Relaxed structures: Fm-3m Ag(111) on Fddd Sc2S3(001)

11 cells of Ag(111) on 2 of Sc2S3(001), with [2-31] along [100]; the film is strained by +1.3% and −4.7% in the plane and +1.5% along its normal. The learned potential PET-MAD placed the film on the substrate, for up to three pairs of terminations. DFT then relaxed up to 6 Å on each side of the interface, with the rest of the substrate held and the rest of the film rigid, and the same atoms of each slab alone.

The interface (Ag55S48Sc32), relaxed in r2SCAN+rVV10:
135
Lattice="-4.2809 6.0181 0 -8.4602 -6.0181 0 0 0 46.08" pbc="T T F"
S -8.631 -1.587 7
S -2.26 -1.587 7
S -10.482 1.589 7.004
S -4.112 1.589 7.004
Sc -10.602 -3.004 7.265
Sc -4.231 -3.004 7.265
Sc -7.418 -3.007 8.74
Sc -5.329 3.011 8.74
Sc -9.556 0.003 8.777
Sc -3.186 0.003 8.777
S -11.659 -1.502 8.87
S -5.288 -1.502 8.87
S -7.459 1.504 8.869
S -1.088 1.504 8.869
S -6.328 -4.445 10.605
S -8.501 -1.571 10.605
S -4.239 1.573 10.605
S -6.412 4.447 10.605
Sc -4.231 -3.009 10.72
Sc -2.141 3.01 10.72
S -9.531 -4.447 12.541
Sc -7.415 -3.009 12.482
S -5.3 -1.571 12.541
S -7.441 1.571 12.541
Sc -5.326 3.009 12.482
S -3.211 4.447 12.541
S -6.379 -4.466 14.327
S -8.452 -1.552 14.327
Sc -6.371 0 14.274
Sc 0 0 14.274
S -4.289 1.552 14.327
S -6.362 4.467 14.327
Sc -4.23 -3.009 14.38
Sc -2.14 3.009 14.38
S -9.468 -4.535 16.114
S -5.363 -1.483 16.114
S -7.378 1.483 16.114
S -3.273 4.535 16.114
Sc -7.415 -3.009 16.173
Sc -5.326 3.009 16.173
Sc -6.371 0 17.995
Sc 0 0 17.995
S -6.408 -4.492 18.054
S -8.423 -1.526 18.054
S -4.318 1.526 18.054
S -6.333 4.492 18.054
S -5.334 -1.457 19.841
Sc -9.556 0 19.788
Sc -3.185 0 19.788
S -7.407 1.457 19.841
S -1.037 1.457 19.841
S -3.244 4.561 19.841
Sc -7.415 -3.009 19.893
Sc -5.326 3.009 19.893
S -8.486 -1.438 21.627
S -2.115 -1.438 21.627
S -10.626 1.438 21.627
S -4.255 1.438 21.627
Sc -6.371 0 21.686
Sc 0 0 21.686
S -11.646 -1.444 23.535
Sc -9.547 0.003 23.47
Sc -3.186 -0.005 23.466
S -1.082 1.442 23.537
S -5.282 -1.448 23.552
S -7.446 1.438 23.556
Sc -10.585 -3.012 25.301
S -8.5 -1.491 25.34
S -2.129 -1.495 25.323
S -10.589 1.486 25.341
S -4.214 1.477 25.343
Sc -8.502 3.002 25.326
Sc -12.73 0.002 25.358
Sc -6.36 -0.008 25.387
Sc -9.564 -0.018 27.043
Sc -3.151 -0.011 27.023
S -11.61 -1.498 27.05
S -5.213 -1.487 27.133
S -7.498 1.47 27.122
S -1.118 1.482 27.121
Ag -8.034 -4.857 29.487
Ag -6.149 -2.738 29.476
Ag -6.963 0.006 29.533
Ag -4.987 2.181 29.535
Ag -7.688 2.757 29.548
Ag -8.846 -2.121 29.575
Ag -11.555 -1.619 29.6
Ag -2.312 1.61 29.586
Ag -5.823 4.904 29.59
Ag -4.227 -0.525 29.659
Ag -9.659 0.58 29.773
Ag -9.272 -3.728 31.944
Ag -7.339 -1.52 31.943
Ag -4.293 5.594 31.937
Ag -6.58 -4.243 31.984
Ag -4.65 -2.108 31.956
Ag -10.061 -1.014 32.034
Ag -2.718 0.104 32.017
Ag -5.439 0.645 31.963
Ag -8.122 1.214 32.013
Ag -3.513 2.848 31.951
Ag -6.216 3.381 31.967
Ag -5.079 -3.611 34.357
Ag -7.785 -3.063 34.357
Ag -10.491 -2.516 34.357
Ag -3.161 -1.422 34.357
Ag -5.867 -0.875 34.357
Ag -8.573 -0.328 34.357
Ag -11.278 0.219 34.357
Ag -1.243 0.766 34.357
Ag -3.949 1.313 34.357
Ag -6.654 1.86 34.357
Ag -4.736 4.049 34.357
Ag -8.179 -4.639 36.731
Ag -6.261 -2.451 36.731
Ag -8.967 -1.904 36.731
Ag -11.673 -1.357 36.731
Ag -1.637 -0.81 36.731
Ag -4.343 -0.263 36.731
Ag -7.049 0.285 36.731
Ag -9.754 0.832 36.731
Ag -2.425 1.926 36.731
Ag -5.13 2.473 36.731
Ag -7.836 3.02 36.731
Ag -6.652 -4.034 39.135
Ag -9.358 -3.487 39.135
Ag -4.734 -1.846 39.135
Ag -7.439 -1.299 39.135
Ag -10.145 -0.752 39.135
Ag -2.815 0.343 39.135
Ag -5.521 0.89 39.135
Ag -8.227 1.437 39.135
Ag -3.603 3.078 39.135
Ag -6.309 3.625 39.135
Ag -4.391 5.814 39.135

The strained slab of Fm-3m Ag(111) alone (Ag55), relaxed in r2SCAN+rVV10:
55
Lattice="-4.2809 6.0181 0 -8.4602 -6.0181 0 0 0 23.04" pbc="T T F"
Ag -8.056 -4.902 6.746
Ag -6.135 -2.715 6.747
Ag -8.841 -2.171 6.744
Ag -11.546 -1.619 6.739
Ag -1.513 -1.072 6.747
Ag -4.219 -0.525 6.744
Ag -6.925 0.02 6.748
Ag -9.632 0.567 6.749
Ag -2.299 1.664 6.747
Ag -5.007 2.21 6.745
Ag -7.711 2.755 6.746
Ag -6.531 -4.294 9.147
Ag -9.237 -3.745 9.147
Ag -4.612 -2.1 9.145
Ag -7.32 -1.558 9.144
Ag -10.024 -1.01 9.143
Ag -2.692 0.086 9.144
Ag -5.398 0.63 9.145
Ag -8.105 1.179 9.145
Ag -3.481 2.823 9.143
Ag -6.187 3.366 9.144
Ag -4.268 5.554 9.141
Ag -7.715 -3.132 11.523
Ag -10.421 -2.585 11.523
Ag -3.092 -1.491 11.523
Ag -5.797 -0.944 11.523
Ag -8.503 -0.397 11.523
Ag -11.209 0.15 11.523
Ag -1.173 0.698 11.523
Ag -3.879 1.245 11.523
Ag -6.585 1.792 11.523
Ag -9.291 2.339 11.523
Ag -4.667 3.98 11.523
Ag -8.11 -4.708 13.898
Ag -6.192 -2.52 13.898
Ag -8.897 -1.973 13.898
Ag -11.603 -1.425 13.898
Ag -1.568 -0.878 13.898
Ag -4.273 -0.331 13.898
Ag -6.979 0.216 13.898
Ag -9.685 0.763 13.898
Ag -2.355 1.857 13.898
Ag -5.061 2.404 13.898
Ag -7.767 2.951 13.898
Ag -6.582 -4.103 16.301
Ag -9.288 -3.556 16.301
Ag -4.664 -1.914 16.301
Ag -7.37 -1.367 16.301
Ag -10.076 -0.82 16.301
Ag -2.746 0.274 16.301
Ag -5.452 0.821 16.301
Ag -8.158 1.368 16.301
Ag -3.534 3.009 16.301
Ag -6.239 3.557 16.301
Ag -4.321 5.745 16.301
